Relaxed crystal structures

Ge5Te6 (R-3m), relaxed in PBEsol:
{"group": "R-3m", "cell": {"a": 4.047, "c": 60.992}, "sites": [["Ge", "3a", 0, 0, 0], ["Ge", "6c", 0, 0, 0.2747], ["Ge", "6c", 0, 0, 0.4519], ["Te", "6c", 0, 0, 0.085], ["Te", "6c", 0, 0, 0.1901], ["Te", "6c", 0, 0, 0.3615]]}
